Relaxed structures: amorphous In74Ge13Sn13 oxide

A learned potential made each cell by melting and quenching, and DFT then relaxed it at 0 K.

A cell of the glass, with its volume free (Ge5In28O62Sn5), relaxed in r2SCAN+rVV10:
100
Lattice="10.8598 0 0 0 10.8598 0 0 0 10.8598" pbc="T T T"
O 9.149 1.074 0.008
O 1.178 1.604 0.224
In 1 8.049 0.26
In 6.33 7.973 0.322
Ge 9.344 10.05 0.497
O 9.998 3.6 0.609
O 7.627 9.592 0.571
O 7.809 6.557 0.972
O 3.942 1.401 1.14
O 4.117 3.927 1.095
O 6.561 1.7 1.152
In 0.781 4.748 1.234
In 3.333 10.211 1.278
O 2.274 6.096 1.37
O 10.106 8.49 1.506
In 10.464 1.843 1.799
Ge 5.15 2.673 1.88
In 8.237 4.502 1.872
O 5.246 9.613 1.895
O 1.947 8.564 2.117
O 9.361 10.789 2.166
In 7.096 10.761 2.258
O 10.012 5.602 2.41
O 6.358 3.902 2.519
O 4.963 7.131 2.71
In 8.761 7.376 2.716
O 1.188 3.441 2.822
O 2.451 10.802 3.088
O 9.238 3.081 3.215
Sn 2.717 6.931 3.151
In 0.247 9.751 3.22
In 2.452 1.972 3.482
Ge 5.216 8.765 3.544
O 4.593 2.341 3.568
O 7.024 8.882 3.644
O 0.14 1.026 3.696
In 5.546 5.319 3.735
O 7.554 6.001 3.899
O 7.509 0.895 3.991
In 10.726 4.582 4.197
O 3.511 5.346 4.174
O 1.048 6.385 4.206
O 9.599 8.47 4.284
O 3.682 8.217 4.526
O 4.891 10.375 4.462
Sn 9.315 1.673 4.716
O 1.16 9.311 5.043
In 5.831 1.382 5.101
Sn 2.945 10.127 5.136
O 2.562 1.244 5.413
In 8.045 9.401 5.507
O 10.607 3.017 5.713
In 0.184 7.595 5.709
O 9.624 5.495 5.853
O 9.382 0.1 5.99
O 5.614 5.095 5.964
In 7.586 6.124 5.993
O 7.942 2.58 6.09
In 3.561 5.883 6.199
O 6.694 7.961 6.432
O 6.626 10.808 6.598
O 4.799 2.194 6.735
O 1.824 6.974 6.941
O 9.393 8.056 6.947
O 2.391 4.335 7.031
In 2.544 2.304 7.137
Sn 9.286 3.811 7.058
O 3.432 9.96 7.095
In 8.255 0.733 7.664
In 5.788 3.755 7.762
O 7.65 4.883 7.796
O 4.425 7.094 7.767
In 4.99 0.309 8.013
O 0.762 1.739 8.127
Ge 5.939 7.986 8.054
O 0.775 9.296 8.123
In 1.29 5.49 8.393
In 2.829 8.4 8.402
Ge 9.978 8.749 8.48
O 8.982 2.451 8.644
O 10.25 4.714 8.636
O 3.296 1.262 8.912
O 6.447 1.748 8.852
O 8.797 9.973 8.898
O 5.523 9.411 8.964
O 4.379 4.149 9.235
O 7.001 7.215 9.221
In 1.379 0.148 9.336
O 10.067 7.361 9.631
In 10.823 2.807 9.706
In 8.504 5.857 9.693
O 2.067 6.884 9.703
O 1.683 4.191 10.17
Sn 7.633 2.246 10.348
O 2.603 9.577 10.297
In 3.186 2.648 10.469
O 0.02 9.914 10.546
In 3.778 5.644 10.638
O 7.538 4.183 10.657
O 4.471 7.497 10.754

A cell of the glass, with its volume free (Ge5In28O62Sn5), relaxed in r2SCAN+rVV10:
100
Lattice="10.8833 0 0 0 10.8833 0 0 0 10.8833" pbc="T T T"
Sn 5.524 0.32 0.175
In 1.768 1.503 0.284
In 9.048 2.828 0.252
O 6.137 4.946 0.273
O 9.679 4.816 0.412
In 10.576 9.327 0.646
In 4.757 3.367 0.698
In 2.816 8.749 0.745
In 5.449 6.781 0.943
O 6.433 2.029 1.018
O 3.781 1.342 1.082
Ge 0.688 4.696 1.134
O 1.027 7.852 1.213
O 2.237 5.532 1.541
In 8.697 6.452 1.586
O 1.167 3.02 1.654
O 5.553 10.207 1.886
O 0.168 10.687 2.248
O 9.302 2.517 2.274
O 6.864 7.44 2.419
O 9.574 8.22 2.519
O 4.139 3.958 2.583
O 10.676 5.452 2.583
O 3.098 9.27 2.746
O 4.459 6.575 2.84
In 7.326 1.732 2.853
O 8.12 10.74 2.871
In 4.055 0.248 3.042
O 7.807 5.08 2.98
In 0.409 1.644 3.14
Ge 3.059 5.386 3.063
In 0.487 7.342 3.184
In 6.765 9.299 3.312
In 9.445 4.163 3.81
In 9.756 9.892 3.816
O 2.479 1.237 4.074
O 5.442 1.639 4.053
In 6.345 6.054 4.101
O 2.231 6.804 4.052
In 3.804 2.913 4.427
O 2.375 4.413 4.436
Sn 3.59 8.218 4.416
O 8.146 2.456 4.598
O 5.05 9.699 4.611
O 0.089 3.015 4.668
O 10.709 0.365 5.003
O 5.419 4.391 5.045
O 7.982 9.11 5.082
O 10.514 8.088 5.152
O 4.942 7.073 5.414
O 10.289 5.274 5.515
O 2.27 9.144 5.609
O 7.977 6.32 5.806
In 6.531 2.815 5.868
Ge 8.86 7.867 5.939
In 1.796 0.421 5.971
In 9.634 1.882 6.053
Sn 1.141 4.113 6.288
O 3.114 3.177 6.522
In 4.373 5.397 6.619
In 5.298 10.074 6.672
O 8.329 3.534 6.821
O 6.448 0.97 6.857
Ge 9.117 5.096 6.95
O 0.66 2.114 7.028
In 0.894 8.199 7.021
O 3.693 0.556 7.104
O 2.369 5.605 7.166
O 5.521 3.65 7.64
O 9.475 8.132 7.558
O 8.979 0.816 7.719
O 1.061 10.217 7.686
O 10.658 4.71 7.86
O 3.88 8.69 7.894
O 6.462 8.898 7.965
Sn 3.869 2.456 8.27
O 5.114 6.269 8.416
O 8.355 5.784 8.465
Sn 7.27 1.284 8.653
In 10.767 0.674 8.764
O 1.112 7.336 8.889
In 2.842 10.284 8.856
Ge 5.153 8.031 9.007
In 6.608 4.808 9.113
O 2.376 1.476 9.193
In 2.658 5.826 9.348
In 8.169 8.8 9.31
O 5.296 1.529 9.397
O 7.774 2.994 9.538
In 10.315 6.095 9.507
O 3.73 3.918 9.762
O 9.792 9.994 9.802
O 7.236 10.747 10.064
O 1.049 4.915 10.29
O 6.429 7.82 10.28
O 4.368 9.74 10.265
O 10.693 1.822 10.437
O 3.817 7.23 10.495
O 9.236 7.497 10.713
O 1.656 10.264 10.711

A cell of the glass, with its volume free (Ge5In28O62Sn5), relaxed in r2SCAN+rVV10:
100
Lattice="10.9445 0 0 0 10.9445 0 0 0 10.9445" pbc="T T T"
Sn 0.387 10.194 0.016
In 2.673 5.174 0.237
In 8.716 4.569 0.297
O 6.659 0.22 0.418
O 2.635 3.129 0.414
O 9.463 6.517 0.489
O 3.674 0.595 0.566
O 0.634 1.212 0.619
O 8.562 2.543 0.638
O 1.237 6.538 0.618
O 9.891 9.056 0.964
O 10.663 4.081 1.1
O 6.897 5.268 1.181
In 3.705 9.572 1.268
O 4.339 5.81 1.378
O 1.644 9.552 1.357
In 5.535 3.554 1.512
Sn 2.559 1.693 1.867
Ge 7.046 0.545 2.095
In 10.133 2.039 2.055
In 0.053 6.119 2.269
O 8.722 0.194 2.451
O 6.825 2.249 2.609
O 4.13 2.675 2.777
O 3.835 8.282 2.944
O 1.084 2.275 3.01
Ge 4.046 6.563 2.993
O 3.114 0.064 3.07
In 7.273 6.387 3.085
O 7.099 8.475 3.141
In 9.323 9.074 3.116
O 9.303 6.965 3.297
O 5.956 10.754 3.33
O 0.92 7.686 3.422
O 2.847 5.605 3.805
In 1.8 9.52 3.755
O 5.405 5.802 3.86
O 10.829 10.297 3.907
O 9.677 2.298 4.073
O 8.022 4.784 4.132
O 0.191 5.105 4.243
In 4.445 1.161 4.365
In 7.675 2.855 4.489
Ge 6.563 9.481 4.607
In 0.613 3.162 4.856
In 1.451 6.673 5.136
O 8.287 9.649 5.141
O 2.769 2.948 5.228
In 4.175 4.47 5.194
In 9.78 0.46 5.292
O 5.68 2.686 5.347
In 9.419 5.829 5.309
O 5.521 8.328 5.51
O 3.173 0.249 5.843
O 2.267 8.638 5.824
O 5.793 10.843 5.841
O 8.148 1.55 6.079
O 7.873 6.809 6.307
O 0.466 1.594 6.354
O 2.411 5.366 6.45
O 10.611 7.329 6.365
O 9.844 4.111 6.496
In 4.144 9.578 6.742
In 2.607 1.866 6.945
O 5.067 5.269 6.947
Sn 6.389 1.463 7.03
O 10.238 10.113 6.997
In 8.825 8.55 7.097
Sn 6.126 7.034 7.222
In 0.912 8.782 7.444
O 4.302 7.732 7.835
O 4.683 2.403 7.859
Ge 9.147 3.73 8.017
O 6.945 8.725 8
O 7.447 3.192 8.095
Sn 3.07 6.147 8.1
In 0.015 0.694 8.272
O 7.031 0.472 8.635
O 4.41 10.635 8.609
O 1.618 7.333 8.704
In 5.671 4.176 8.752
O 1.955 1.82 8.893
O 9.974 2.44 8.964
O 6.632 6.041 9.038
O 1.233 10.092 9.116
O 9.356 4.977 9.249
O 9.768 8.009 9.18
O 1.462 4.753 9.345
In 6.032 9.737 9.625
In 3.997 1.479 9.71
O 4.101 5.473 9.667
In 0.09 6.31 9.713
O 9.727 10.863 9.894
In 8.155 1.25 10.104
In 0.755 3.01 10.282
O 5.482 2.956 10.477
In 5.732 6.73 10.794
Ge 8.951 8.086 10.755
O 4.69 8.522 10.779
O 7.258 8.317 10.881

A cell of the glass, with its volume free (Ge5In28O62Sn5), relaxed in r2SCAN+rVV10:
100
Lattice="10.8672 0 0 0 10.8672 0 0 0 10.8672" pbc="T T T"
In 9.778 3.277 0.186
In 1.367 1.03 0.421
In 2.555 8.132 0.385
In 4.48 0.393 0.579
In 8.312 6.212 0.587
Sn 7.633 0.218 0.681
O 6.238 1.663 0.665
O 4.772 3.891 0.943
O 2.382 5.751 0.938
In 10.305 9.129 0.853
O 7.74 4.225 1.012
O 6.474 7.073 1.082
O 2.691 10.267 1.072
O 1.657 2.978 1.259
O 5.977 9.873 1.293
O 8.82 1.658 1.573
In 0.389 5.867 1.806
O 1.026 8.281 1.85
O 4.082 7.74 1.889
O 8.677 9.852 1.916
Ge 5.766 8.325 2.14
O 10.227 4.005 2.166
O 9.452 6.877 2.346
Ge 4.737 3.002 2.514
O 0.565 0.585 2.616
O 4.303 1.313 2.551
In 8.194 3.462 2.893
In 3.315 5.964 2.855
In 0.672 2.654 3.157
In 1.983 9.879 3.215
In 9.122 0.384 3.398
O 3.512 3.896 3.435
O 6.158 3.251 3.53
O 7.535 5.493 3.588
O 1.419 6.166 3.597
O 6.364 8.179 3.751
Ge 8.926 6.486 4.019
O 6.954 0.442 4.182
O 9.375 2.342 4.174
O 3.916 9.488 4.152
In 4.875 0.478 4.549
O 4.438 6.281 4.51
O 2.841 1.217 4.9
In 6.06 4.957 4.92
O 9.815 5.23 4.875
O 0.948 3.411 5.017
O 8.93 7.821 5.119
O 1.173 9.523 5.106
O 9.515 10.51 5.246
Sn 4.949 8.062 5.255
In 3.012 3.233 5.539
In 0.855 5.636 5.517
In 9.637 3.128 6.063
Sn 10.32 8.899 6.129
In 7.562 10.633 6.065
O 4.909 3.877 6.285
In 1.602 0.411 6.391
O 7.745 4.197 6.42
O 5.92 9.384 6.363
O 6.01 6.435 6.533
O 5.284 1.104 6.58
O 2.45 5.007 6.569
O 0.587 7.293 6.875
O 3.762 7.755 7.007
O 8.288 1.47 7.102
In 6.553 2.628 7.139
O 0.053 1.786 7.169
In 4.143 5.63 7.437
O 2.453 2.397 7.547
O 8.726 9.445 7.51
O 10.641 4.364 7.566
O 0.376 9.998 7.627
In 7.617 5.877 7.683
O 3.09 10.388 7.735
In 1.999 8.583 7.97
Ge 0.923 3.095 8.248
In 5.003 9.298 8.244
O 9.133 7.022 8.305
In 4.068 1.364 8.421
In 9.712 0.657 8.663
O 5.487 2.945 8.874
In 0.116 6.1 8.88
O 6.637 8.008 8.924
Ge 8.314 8.6 9.038
O 1.594 4.423 9.316
O 5.23 0.022 9.525
O 4.113 5.278 9.515
O 0.206 2.226 9.693
O 8.349 2.547 9.71
O 6.995 5.329 9.66
O 1.17 7.727 9.689
O 8.153 10.393 9.742
O 3.98 8.195 9.769
In 5.405 6.738 10.211
O 3.191 1.92 10.339
Sn 6.629 3.353 10.426
O 10.821 10.651 10.456
O 8.957 8.035 10.612
Sn 2.929 4.012 10.761
O 10.196 5.417 10.758

A cell of the glass, with its volume free (Ge5In28O62Sn5), relaxed in r2SCAN+rVV10:
100
Lattice="10.972 0 0 0 10.972 0 0 0 10.972" pbc="T T T"
O 4.455 1.365 0.127
O 2.221 6.294 0.207
In 3.35 3.126 0.333
O 7.507 0.881 0.368
In 6.82 9.933 0.478
In 6.121 5.428 0.611
O 10.415 8.058 0.641
Ge 8.696 7.507 0.837
O 7.334 3.742 0.866
In 9.323 4.398 1.014
O 1.927 1.677 1.11
O 9.873 2.273 1.183
O 2.359 9.612 1.35
Sn 0.253 9.882 1.472
Ge 8.745 0.992 1.626
O 9.17 10.265 1.573
O 7.367 8.295 1.695
In 3.647 0.375 1.844
O 0.486 4.432 1.771
Ge 1.915 5.481 1.782
O 4.108 7.665 1.845
O 3.228 4.318 2.083
O 9.184 6.259 2.116
O 5.539 10.224 2.251
In 0.558 2.424 2.592
O 6.031 6.02 2.593
O 0.102 0.39 2.867
O 4.667 1.895 3.038
O 1.634 6.542 3.141
In 5.809 8.192 3.105
O 7.929 1.262 3.159
In 2.652 8.474 3.244
O 0.52 8.811 3.194
In 10.482 6.989 3.571
In 6.007 0.53 3.871
O 3.324 10.464 3.918
O 1.998 1.919 3.995
In 3.547 3.291 4.132
O 10.286 3.052 4.178
Ge 6.108 5.411 4.215
In 10.629 10.258 4.533
O 4.139 7.804 4.597
O 7.336 4.272 4.681
In 8.456 2.362 4.881
O 4.564 4.913 4.866
O 6.378 9.546 4.853
O 9.614 8.492 4.981
Ge 2.627 0.644 5.073
O 6.676 6.849 5.115
O 1.952 4.496 5.163
O 10.071 5.8 5.21
O 6.716 1.48 5.566
Sn 0.078 4.035 5.775
O 1.292 10.732 5.834
O 9.276 0.277 5.857
In 3.005 6.124 5.88
O 3.68 1.729 5.967
O 1.552 7.662 6.002
Sn 5.108 8.592 6.237
In 8.152 9.309 6.184
In 8.032 5.569 6.311
O 9.046 3.591 6.555
O 0.87 2.465 6.741
In 10.709 7.086 6.884
O 3.801 9.9 7.004
O 4.384 6.998 7.222
In 10.84 0.733 7.296
In 6.148 2.194 7.334
O 8.72 7.356 7.371
O 6.6 8.987 7.548
O 4.66 3.574 7.584
O 10.946 5.019 7.583
In 1.938 9.051 7.55
In 2.695 2.836 7.715
O 10.807 9.654 7.713
O 2.747 5.207 8.032
O 6.693 5.649 8.013
Sn 4.742 5.36 8.528
O 2.3 0.904 8.657
In 9.385 3.579 8.655
O 5.772 0.893 8.834
O 7.418 3.031 8.782
O 0.593 7.407 8.808
In 7.178 7.458 8.949
O 10.21 1.703 8.997
In 4.082 10.784 9.121
In 1.096 5.426 9.424
O 2.72 9.067 9.483
In 10.353 8.926 9.609
O 1.91 3.401 9.797
O 5.077 6.764 10.081
In 0.912 1.511 10.206
O 10.205 4.703 10.164
O 8.286 8.794 10.182
O 4.949 4.139 10.337
In 6.343 2.334 10.433
O 5.079 9.463 10.492
O 0.24 10.548 10.593
O 7.888 6.311 10.743
Sn 3.626 8.083 10.944

A cell of the glass, with its volume free (Ge5In28O62Sn5), relaxed in r2SCAN+rVV10:
100
Lattice="10.8761 0 0 0 10.8761 0 0 0 10.8761" pbc="T T T"
In 1.917 2.973 0.017
O 9.118 9.945 0.044
O 6.089 8.446 0.502
Sn 7.261 10.099 0.549
O 10.453 1.944 0.746
In 3.514 6.051 0.683
O 8.012 2.823 0.893
Ge 9.53 6.133 0.932
O 3.532 10.152 0.98
In 6.665 4.526 1.182
O 7.801 6.382 1.291
In 1.776 8.976 1.325
O 6.032 0.497 1.531
O 2.223 4.619 1.469
O 2.396 1.891 1.795
O 10.243 4.721 1.766
O 5.239 3.181 1.986
O 10.317 7.196 2.232
O 0.233 10.175 2.175
O 5.129 6.123 2.284
O 7.822 9.226 2.374
In 9.348 2.98 2.502
O 2.305 7.29 2.523
Sn 6.596 7.602 2.454
In 3.386 3.428 2.803
In 4.492 10.357 2.787
In 0.899 5.706 2.951
In 1.114 0.935 3.103
In 6.541 2.077 3.12
O 7.564 4.067 3.233
In 9.839 8.97 3.235
O 5.158 8.565 3.516
O 2.615 10.436 3.585
O 8.451 1.298 3.762
O 10.828 2.596 3.833
In 3.848 6.883 3.889
O 2.599 5.012 4.038
O 7.255 6.762 4.192
O 5.541 0.601 4.297
O 3.461 2.397 4.653
Sn 6.704 4.889 4.89
O 0.498 8.642 4.925
O 8.717 9.254 4.956
O 0.127 0.467 5.101
Ge 9.676 1.669 5.095
O 0.078 5.438 5.089
O 6.065 2.97 5.152
O 4.845 5.588 5.34
In 7.169 10.577 5.264
In 2.309 9.762 5.444
O 3.036 7.814 5.662
Ge 4.786 1.744 5.775
O 9.236 3.204 5.919
In 2.81 4.029 5.873
In 7.912 7.594 6.11
O 3.731 0.283 6.315
Ge 10.641 4.168 6.317
In 0.781 7.076 6.275
O 8.714 0.731 6.389
O 7.872 5.503 6.374
O 6.439 9.021 6.531
In 10.253 9.917 6.503
O 1.091 3.024 6.612
O 6.098 0.923 6.873
In 4.126 6.715 7.048
O 2.258 5.614 7.126
O 9.747 7.888 7.063
O 3.962 2.777 7.228
O 1.462 10.121 7.339
In 2.365 1.223 7.786
O 10.3 5.12 7.784
In 5.215 10.108 7.836
O 5.588 5.732 8.099
In 7.64 1.477 8.189
In 7.954 5.144 8.404
O 1.049 7.502 8.377
O 4.405 8.233 8.495
O 9.703 10.287 8.488
O 6.851 3.348 8.65
O 7.865 7.242 8.945
In 4.803 3.953 8.978
O 3.622 10.789 9.013
Sn 0.989 5.61 9.115
In 2.386 9.016 9.116
In 9.767 8.312 9.217
O 9.303 1.963 9.3
O 1.273 1.447 9.505
O 6.458 0.054 9.626
O 2.772 4.921 9.705
In 5.921 7.217 9.682
Sn 10.521 0.386 10.115
O 0.253 3.979 10.102
O 3.932 2.565 10.233
O 8.674 4.81 10.39
O 10.504 6.742 10.44
O 0.786 9.607 10.363
Ge 9.508 3.201 10.569
O 5.371 5.365 10.643
O 2.655 7.68 10.724
In 4.52 0.713 10.754
